Relaxed structures: Fm-3m CaS(100) on Fm-3m MnO(100)

5 cells of CaS(100) on 4 of MnO(100), with [031] along [001]; the film is strained by −1.1% and −3.1% in the plane and +0.9% along its normal. The learned potential PET-MAD placed the film on the substrate, for up to three pairs of terminations. DFT then relaxed up to 6 Å on each side of the interface, with the rest of the substrate held and the rest of the film rigid, and the same atoms of each slab alone.

The interface (35 Ca, 72 Mn, 72 O and 35 S atoms), relaxed in r2SCAN+rVV10:
214
Lattice="6.2823 6.158 0 -6.2823 6.158 0 0 0 51.2" pbc="T T F"
Mn 0 2.577 6.651
O -1.571 4.116 6.651
O 1.571 4.116 6.651
Mn -3.141 5.656 6.651
Mn 0 5.656 6.651
Mn 3.141 5.656 6.651
O -4.712 7.195 6.651
O -1.571 7.195 6.651
O 1.571 7.195 6.651
O 4.712 7.195 6.651
Mn -3.141 8.735 6.651
Mn 0 8.735 6.651
Mn 3.141 8.735 6.651
O -1.571 10.274 6.651
O 1.571 10.274 6.651
Mn 0 11.814 6.651
O 0 2.639 8.849
Mn -1.571 4.179 8.849
Mn 1.571 4.179 8.849
O -3.141 5.718 8.849
O 0 5.718 8.849
O 3.141 5.718 8.849
Mn -4.712 7.258 8.849
Mn -1.571 7.258 8.849
Mn 1.571 7.258 8.849
Mn 4.712 7.258 8.849
O -3.141 8.797 8.849
O 0 8.797 8.849
O 3.141 8.797 8.849
Mn -1.571 10.337 8.849
Mn 1.571 10.337 8.849
O 0 11.876 8.849
Mn 0 2.702 11.047
O -1.571 4.242 11.047
O 1.571 4.242 11.047
Mn -3.141 5.781 11.047
Mn 0 5.781 11.047
Mn 3.141 5.781 11.047
O -4.712 7.321 11.047
O -1.571 7.321 11.047
O 1.571 7.321 11.047
O 4.712 7.321 11.047
Mn -3.141 8.86 11.047
Mn 0 8.86 11.047
Mn 3.141 8.86 11.047
O -1.571 10.4 11.047
O 1.571 10.4 11.047
Mn 0 11.939 11.047
O 0 2.765 13.246
Mn -1.571 4.304 13.246
Mn 1.571 4.304 13.246
O -3.141 5.844 13.246
O 0 5.844 13.246
O 3.141 5.844 13.246
Mn -4.712 7.383 13.246
Mn -1.571 7.383 13.246
Mn 1.571 7.383 13.246
Mn 4.712 7.383 13.246
O -3.141 8.923 13.246
O 0 8.923 13.246
O 3.141 8.923 13.246
Mn -1.571 10.462 13.246
Mn 1.571 10.462 13.246
O 0 12.002 13.246
Mn 0 2.828 15.444
O -1.571 4.367 15.444
O 1.571 4.367 15.444
Mn -3.141 5.907 15.444
Mn 0 5.907 15.444
Mn 3.141 5.907 15.444
O -4.712 7.446 15.444
O -1.571 7.446 15.444
O 1.571 7.446 15.444
O 4.712 7.446 15.444
Mn -3.141 8.986 15.444
Mn 0 8.986 15.444
Mn 3.141 8.986 15.444
O -1.571 10.525 15.444
O 1.571 10.525 15.444
Mn 0 12.065 15.444
O 0 2.891 17.642
Mn -1.571 4.43 17.642
Mn 1.571 4.43 17.642
O -3.141 5.97 17.642
O 0 5.97 17.642
O 3.141 5.97 17.642
Mn -4.712 7.509 17.642
Mn -1.571 7.509 17.642
Mn 1.571 7.509 17.642
Mn 4.712 7.509 17.642
O -3.141 9.049 17.642
O 0 9.049 17.642
O 3.141 9.049 17.642
Mn -1.571 10.588 17.642
Mn 1.571 10.588 17.642
O 0 12.127 17.642
Mn 0.023 2.961 19.847
O -1.57 4.508 19.837
O 4.724 7.561 19.835
Mn 3.133 9.108 19.822
O 1.587 4.493 19.868
Mn -0.005 6.04 19.859
Mn 3.147 6.009 19.864
Mn -3.147 6.054 19.861
O -4.702 7.581 19.867
O -1.583 7.578 19.873
O 1.56 7.56 19.851
Mn -3.133 9.111 19.877
Mn -0.021 9.1 19.874
O -1.568 10.632 19.871
O 1.559 10.65 19.851
Mn 0.008 12.179 19.861
O 0.052 3.045 22.02
Mn -1.574 4.581 21.987
Mn 1.547 7.613 22.043
Mn 4.732 7.613 21.987
O 3.129 9.154 21.952
Mn 1.547 10.694 22.043
Mn 1.613 4.563 22.119
O 3.183 6.039 22.071
O -3.168 6.14 22.078
O -0.017 6.114 22.077
Mn -4.697 7.667 22.117
O -0.051 9.14 22.127
O 0.006 12.226 22.076
Mn -1.603 7.646 22.176
O -3.115 9.181 22.218
Mn -1.556 10.669 22.161
O -1.585 1.572 24.084
Mn -3.106 3.056 24.053
O -1.584 4.567 24.078
Mn -0.055 3.157 24.165
Mn -0.034 6.137 24.248
O 1.603 7.664 24.163
O 1.661 10.68 24.157
Mn 0.017 0.048 24.254
O 1.404 1.627 24.333
Mn -3.205 6.061 24.258
Mn 3.197 6.248 24.291
O 1.613 4.745 24.352
Mn 0.119 9.172 24.423
O -1.707 7.516 24.535
Mn 3.083 3.106 24.561
O -1.357 10.767 24.556
S -4.558 5.831 27.149
Ca -1.998 7.082 27.075
S 0.451 8.351 27.121
Ca -0.886 10.786 27.072
Ca 0.456 2.073 27.219
S 2.94 3.328 27.156
S -0.786 4.564 27.185
Ca 1.666 5.793 27.203
S 4.142 7.054 27.17
Ca -3.326 3.391 27.305
S 0.442 2.123 30.043
Ca 2.967 3.349 30.039
Ca -0.809 4.595 30.043
Ca -4.581 5.826 30.026
S 1.695 5.82 30.036
Ca 4.207 7.038 30.04
S -2.064 7.052 30.019
Ca 0.425 8.295 30.026
S -0.817 10.751 30.018
S -3.329 3.355 30.07
Ca 0.442 2.125 32.893
Ca -3.327 3.357 32.893
S 2.955 3.357 32.893
S -0.814 4.589 32.893
S -4.584 5.82 32.893
Ca 1.698 5.82 32.893
Ca -2.071 7.052 32.893
S 4.211 7.052 32.893
S 0.442 8.283 32.893
Ca -0.814 10.747 32.893
S 0.442 2.125 35.761
S -3.327 3.357 35.761
Ca 2.955 3.357 35.761
Ca -0.814 4.589 35.761
Ca -4.584 5.82 35.761
S 1.698 5.82 35.761
S -2.071 7.052 35.761
Ca 4.211 7.052 35.761
Ca 0.442 8.283 35.761
S -0.814 10.747 35.761
Ca 0.442 2.125 38.63
Ca -3.327 3.357 38.63
S 2.955 3.357 38.63
S -0.814 4.589 38.63
S -4.584 5.82 38.63
Ca 1.698 5.82 38.63
Ca -2.071 7.052 38.63
S 4.211 7.052 38.63
S 0.442 8.283 38.63
Ca -0.814 10.747 38.63
S 0.445 2.127 41.471
S -3.325 3.359 41.471
Ca 2.96 3.36 41.504
Ca -0.809 4.591 41.504
Ca -4.578 5.823 41.504
S 1.701 5.822 41.471
S -2.068 7.054 41.471
Ca 4.217 7.054 41.504
Ca 0.447 8.286 41.504
S -0.812 10.748 41.471
Ca 0.445 2.125 44.288
Ca -3.324 3.357 44.288
Ca 1.702 5.82 44.288
Ca -2.068 7.052 44.288
Ca -0.811 10.747 44.288
S 2.958 3.358 44.373
S -0.811 4.589 44.373
S -4.581 5.821 44.373
S 4.214 7.053 44.373
S 0.445 8.284 44.373

The strained slab of Fm-3m CaS(100) alone (35 Ca and 35 S atoms), relaxed in r2SCAN+rVV10:
70
Lattice="6.2823 6.158 0 -6.2823 6.158 0 0 0 30.24" pbc="T T F"
S 2.963 3.344 6.507
S -0.806 4.576 6.507
S -4.575 5.808 6.507
S 4.22 7.039 6.507
S 0.45 8.27 6.507
Ca 0.45 2.113 6.602
Ca -3.319 3.344 6.603
Ca 1.707 5.807 6.602
Ca -2.063 7.039 6.602
Ca -0.806 10.733 6.602
S 0.45 2.113 9.402
S -3.32 3.345 9.402
Ca 2.963 3.345 9.38
Ca -0.807 4.576 9.38
Ca -4.576 5.808 9.38
S 1.706 5.808 9.402
S -2.063 7.039 9.402
Ca 4.219 7.039 9.38
Ca 0.45 8.271 9.38
S -0.807 10.734 9.402
Ca 0.45 2.113 12.249
Ca -3.32 3.345 12.249
S 2.962 3.345 12.249
S -0.807 4.576 12.249
S -4.576 5.808 12.249
Ca 1.706 5.808 12.249
Ca -2.063 7.04 12.249
S 4.219 7.04 12.249
S 0.45 8.271 12.249
Ca -0.807 10.734 12.249
S 0.45 2.113 15.118
S -3.32 3.345 15.118
Ca 2.962 3.345 15.118
Ca -0.807 4.576 15.118
Ca -4.576 5.808 15.118
S 1.706 5.808 15.118
S -2.063 7.04 15.118
Ca 4.219 7.04 15.118
Ca 0.45 8.271 15.118
S -0.807 10.734 15.118
Ca 0.45 2.113 17.986
Ca -3.32 3.345 17.986
S 2.962 3.345 17.986
S -0.807 4.576 17.986
S -4.576 5.808 17.986
Ca 1.706 5.808 17.986
Ca -2.063 7.04 17.986
S 4.219 7.04 17.986
S 0.45 8.271 17.986
Ca -0.807 10.734 17.986
S 0.452 2.115 20.828
S -3.317 3.347 20.828
S 1.709 5.81 20.828
S -2.061 7.042 20.828
S -0.804 10.736 20.828
Ca 2.968 3.347 20.86
Ca -0.801 4.579 20.86
Ca -4.571 5.81 20.86
Ca 4.224 7.042 20.86
Ca 0.455 8.274 20.86
Ca 0.453 2.113 23.645
Ca -3.317 3.345 23.645
Ca 1.709 5.808 23.645
Ca -2.06 7.04 23.645
Ca -0.804 10.734 23.645
S 2.966 3.346 23.729
S -0.804 4.577 23.729
S -4.573 5.809 23.729
S 4.222 7.04 23.729
S 0.453 8.272 23.729
